Relaxed structures: Fm-3m Al(110) on P2/c LuTaO4(010)

7 cells of Al(110) on 3 of LuTaO4(010), with [1-1-1] along [101]; the film is strained by +3.1% and −3.7% in the plane and +1.0% along its normal. The learned potential PET-MAD placed the film on the substrate, for up to three pairs of terminations. DFT then relaxed up to 6 Å on each side of the interface, with the rest of the substrate held and the rest of the film rigid, and the same atoms of each slab alone.

The interface (Al63Lu24O96Ta24), relaxed in r2SCAN+rVV10:
207
Lattice="-4.4925 5.1611 0 -10.5696 -5.1611 0 0 0 48" pbc="T T F"
O -8.922 -2.767 7.062
O -11.427 0.193 7.062
O -6.406 0.193 7.062
O -1.385 0.193 7.062
O -8.394 2.394 7.062
O -3.373 2.394 7.062
Lu -10.177 -1.288 8.024
Lu -5.157 -1.288 8.024
Lu -4.628 3.873 8.024
Ta -7.93 -3.87 8.149
Ta -7.402 1.291 8.149
Ta -2.382 1.291 8.149
O -11.616 -2.629 8.913
O -6.595 -2.629 8.913
O -13.755 0.048 8.912
O -8.734 0.048 8.912
O -3.713 0.048 8.912
O -6.067 2.532 8.913
O -8.973 -2.552 9.726
O -11.376 -0.03 9.727
O -6.356 -0.03 9.727
O -1.335 -0.03 9.727
O -8.445 2.609 9.726
O -3.424 2.609 9.726
Ta -12.684 -1.291 10.417
Ta -7.664 -1.291 10.417
Ta -2.643 -1.291 10.417
Lu -10.438 -3.87 10.777
Lu -9.91 1.291 10.777
Lu -4.889 1.291 10.777
O -11.517 -2.126 11.598
O -6.496 -2.126 11.598
O -13.853 -0.455 11.596
O -8.832 -0.456 11.596
O -3.812 -0.456 11.596
O -5.968 3.035 11.598
O -9.118 -3.051 12.485
O -11.229 0.47 12.485
O -6.208 0.47 12.485
O -1.188 0.47 12.485
O -8.59 2.11 12.485
O -3.569 2.11 12.485
Lu -10.174 -1.29 13.296
Lu -5.153 -1.29 13.296
Lu -4.625 3.871 13.296
Ta -7.927 -3.871 13.674
Ta -7.399 1.29 13.674
Ta -2.378 1.29 13.674
O -11.637 -2.58 14.385
O -6.616 -2.58 14.385
O -13.731 -0.001 14.385
O -8.71 -0.001 14.385
O -3.69 -0.001 14.385
O -6.088 2.581 14.385
O -8.974 -2.581 15.102
O -11.373 0.001 15.102
O -6.352 0.001 15.102
O -1.331 0.001 15.102
O -8.446 2.58 15.102
O -3.425 2.58 15.102
Ta -12.684 -1.29 15.813
Ta -7.663 -1.29 15.813
Ta -2.642 -1.29 15.813
Lu -10.438 -3.871 16.191
Lu -9.909 1.29 16.191
Lu -4.889 1.29 16.191
O -11.493 -2.11 17.002
O -6.472 -2.11 17.002
O -13.875 -0.47 17.002
O -8.854 -0.47 17.002
O -3.833 -0.47 17.002
O -5.944 3.051 17.002
O -9.118 -3.051 17.858
O -11.229 0.47 17.858
O -6.208 0.47 17.858
O -1.188 0.47 17.858
O -8.59 2.11 17.858
O -3.569 2.11 17.858
Lu -10.174 -1.29 18.669
Lu -5.153 -1.29 18.669
Lu -4.625 3.871 18.669
Ta -7.927 -3.871 19.047
Ta -7.399 1.29 19.047
Ta -2.378 1.29 19.047
O -11.637 -2.58 19.759
O -6.616 -2.58 19.759
O -13.731 -0.001 19.759
O -8.71 -0.001 19.759
O -3.69 -0.001 19.759
O -6.088 2.581 19.759
O -8.974 -2.581 20.475
O -11.373 0.001 20.475
O -6.352 0.001 20.475
O -1.331 0.001 20.475
O -8.446 2.58 20.475
O -3.425 2.58 20.475
Ta -12.684 -1.29 21.186
Ta -7.663 -1.29 21.186
Ta -2.642 -1.29 21.186
Lu -10.438 -3.871 21.564
Lu -9.909 1.29 21.564
Lu -4.889 1.29 21.564
O -11.493 -2.11 22.375
O -6.472 -2.11 22.375
O -13.875 -0.47 22.375
O -8.854 -0.47 22.375
O -3.833 -0.47 22.375
O -5.944 3.051 22.375
O -11.23 0.451 23.247
O -6.206 0.486 23.215
O -8.592 2.096 23.215
O -3.567 2.132 23.244
O -9.124 -3.057 23.27
O -1.18 0.477 23.271
Lu -5.152 -1.289 24.003
Lu -4.632 3.867 24.049
Lu -10.163 -1.284 24.05
Ta -12.421 1.26 24.429
Ta -7.398 1.294 24.412
Ta -2.374 1.325 24.427
O -6.608 -2.604 25.076
O -3.695 0.027 25.07
O -11.631 -2.558 25.15
O -13.738 -0.016 25.15
O -8.676 -0.026 25.16
O -6.121 2.616 25.161
O -6.266 0.011 25.803
O -8.531 2.58 25.803
O -8.939 -2.576 25.946
O -11.328 -0.031 25.922
O -3.473 2.619 25.919
O -1.368 0.009 25.953
Ta -7.492 -1.341 26.513
Ta -2.814 -1.226 26.512
Ta -12.687 -1.286 26.656
Lu -10.435 -3.864 26.794
Lu -9.825 1.169 26.917
Lu -4.977 1.428 26.922
O -6.214 -2.094 27.683
O -4.086 -0.466 27.683
O -11.75 -2.451 27.796
O -8.309 -0.201 27.802
O -13.608 -0.111 27.796
O -6.487 2.802 27.805
Al -5.152 -1.277 29.172
Al -9.081 -4.357 29.547
Al -11.775 -3.341 29.551
Al -8.111 -0.377 29.648
Al -10.847 0.258 29.746
Al -3.936 2.369 29.74
Al -6.674 2.999 29.651
Al -5.934 0.763 30.853
Al -8.847 1.86 30.857
Al -7.123 -2.61 30.966
Al -9.859 -1.998 30.986
Al -3.168 0.076 30.959
Al -4.925 4.626 30.979
Al -12.677 -1.268 31.094
Al -9.041 -4.179 32.459
Al -11.818 -3.515 32.459
Al -5.144 -1.266 32.479
Al -7.936 -0.441 32.476
Al -10.722 0.27 32.473
Al -4.061 2.358 32.47
Al -6.845 3.071 32.475
Al -7.096 -2.712 33.887
Al -9.908 -1.988 33.891
Al -12.675 -1.266 33.892
Al -3.193 0.181 33.886
Al -5.97 0.931 33.914
Al -8.81 1.699 33.915
Al -4.873 4.617 33.89
Al -9.032 -4.215 35.327
Al -11.826 -3.478 35.327
Al -5.144 -1.266 35.327
Al -7.938 -0.528 35.327
Al -10.731 0.209 35.327
Al -4.05 2.421 35.327
Al -6.843 3.158 35.327
Al -7.085 -2.743 36.766
Al -9.879 -2.006 36.766
Al -12.672 -1.268 36.766
Al -3.197 0.206 36.766
Al -5.991 0.944 36.766
Al -8.784 1.681 36.766
Al -4.896 4.63 36.766
Al -9.029 -4.216 38.158
Al -11.823 -3.478 38.158
Al -5.141 -1.266 38.158
Al -7.934 -0.529 38.158
Al -10.728 0.208 38.158
Al -4.046 2.42 38.158
Al -6.84 3.157 38.158
Al -7.082 -2.743 39.624
Al -9.876 -2.005 39.624
Al -12.67 -1.268 39.624
Al -3.194 0.207 39.624
Al -5.988 0.944 39.624
Al -8.781 1.681 39.624
Al -4.893 4.63 39.624
Al -9.027 -4.216 40.969
Al -11.82 -3.478 40.969
Al -5.138 -1.266 40.969
Al -7.932 -0.529 40.969
Al -10.726 0.208 40.969
Al -4.044 2.42 40.969
Al -6.837 3.157 40.969

The strained slab of Fm-3m Al(110) alone (Al63), relaxed in r2SCAN+rVV10:
63
Lattice="-4.4925 5.1611 0 -10.5696 -5.1611 0 0 0 25.6" pbc="T T F"
Al -9.03 -4.21 7.113
Al -11.824 -3.473 7.113
Al -5.142 -1.261 7.113
Al -7.936 -0.523 7.113
Al -10.729 0.214 7.113
Al -4.048 2.425 7.113
Al -6.841 3.163 7.113
Al -7.087 -2.735 8.487
Al -9.88 -1.998 8.488
Al -12.674 -1.261 8.487
Al -3.199 0.214 8.488
Al -5.992 0.951 8.488
Al -8.786 1.689 8.488
Al -4.898 4.638 8.488
Al -9.031 -4.21 9.939
Al -11.825 -3.473 9.94
Al -5.143 -1.26 9.94
Al -7.937 -0.523 9.94
Al -10.73 0.214 9.94
Al -4.048 2.426 9.94
Al -6.842 3.163 9.94
Al -7.089 -2.735 11.367
Al -9.882 -1.997 11.367
Al -12.675 -1.26 11.367
Al -3.2 0.214 11.367
Al -5.994 0.952 11.367
Al -8.787 1.689 11.367
Al -4.899 4.638 11.367
Al -9.034 -4.208 12.794
Al -11.828 -3.471 12.794
Al -5.146 -1.259 12.794
Al -7.94 -0.522 12.794
Al -10.733 0.215 12.794
Al -4.052 2.427 12.794
Al -6.845 3.165 12.794
Al -7.087 -2.736 14.233
Al -9.881 -1.999 14.233
Al -12.674 -1.262 14.233
Al -3.199 0.213 14.233
Al -5.993 0.95 14.233
Al -8.786 1.688 14.233
Al -4.898 4.637 14.233
Al -9.031 -4.209 15.625
Al -11.825 -3.472 15.625
Al -5.143 -1.26 15.625
Al -7.936 -0.523 15.625
Al -10.73 0.215 15.625
Al -4.048 2.426 15.625
Al -6.842 3.164 15.625
Al -7.084 -2.736 17.091
Al -9.878 -1.999 17.091
Al -12.671 -1.262 17.091
Al -3.196 0.213 17.091
Al -5.99 0.95 17.091
Al -8.783 1.688 17.091
Al -4.895 4.637 17.091
Al -9.029 -4.209 18.436
Al -11.822 -3.472 18.436
Al -5.14 -1.26 18.436
Al -7.934 -0.522 18.436
Al -10.728 0.215 18.436
Al -4.046 2.427 18.436
Al -6.839 3.164 18.436
